Orthorhombic Mg4Hf4Sb3As from first principles

Mg4Hf4Sb3As was built from MgHfSb (I4/mmm; itself a constructed crystal) by replacing 25% of the Sb by As in an ordered pattern.

How was it computed?
Our DFT code relaxed the cell in r2SCAN, with our DFT code's soft PAW datasets, plane waves to 500 eV, Gaussian smearing of 0.1 eV. A copy was also relaxed with PBEsol (our DFT code) and the machine-learned potential PET-OMat-S.

Computing times, on virtual CPUs of a shared AMD EPYC server
Method | k-points | One run
r2SCAN (our DFT code) | 6×5×6 | 3.6 min on 1 CPU
PBEsol (our DFT code) | 6×5×6 | 2.1 min on 1 CPU
r2SCAN+rVV10 (VASP) | 6×5×6 | not given
HSE06 (our DFT code) | 6×5×6 | 84 s on 12 CPUs
PET-OMat-S | n/a | under 1 s on 1 CPU
One run is the wall time to compute the 12-atom cell from scratch, at fixed geometry with those k-points, plus any analysis of its bands, orbitals and charges, which differs between methods.

The density of states is a broadened average over interpolated bands, and can be 20% or more from the value at the Fermi level itself.

Where are the atoms?
The crystal is orthorhombic (Amm2). Its primitive cell in extended XYZ format, in Å:
12
Lattice="4.2853 4.2853 0 4.2736 -4.2736 0 -2.1426 -2.1426 -7.2981" pbc="T T T"
Mg 2.137 -2.137 -4.807
Mg 2.143 2.143 -5.002
Mg 0 0 -2.358
Mg 4.279 0.006 -2.353
As 2.137 -2.137 -1.982
Sb 2.143 2.143 -2.15
Sb 0 0 -5.214
Sb 4.279 0.006 -5.201
Hf 4.264 -2.129 -0.032
Hf 4.295 2.141 -0.032
Hf 6.415 0.022 -0.032
Hf 2.144 -0.01 -0.032

What does the calculation predict?
Method | Formation energy (eV/atom) | Volume per atom (Å³) | Bulk modulus (GPa) | Density of states within 0.4 eV of E_F (states/eV per atom)
r2SCAN | −0.508 | 22.28 | 77 | 0.41
PBEsol | −0.458 | 21.80 | 78 | 0.43
PET-OMat-S | −0.420 | 22.56 | 67 | n/a

It has no band gap in r2SCAN, and the states at the Fermi level are mainly Hf d. It has none in HSE06 either.

What is known of its stability?
At 0 K, PBEsol finds no imaginary vibration at the zone centre. Its r2SCAN energy of mixing from MgHfSb and MgHfAs in the I4/mmm structure is +14 meV/atom.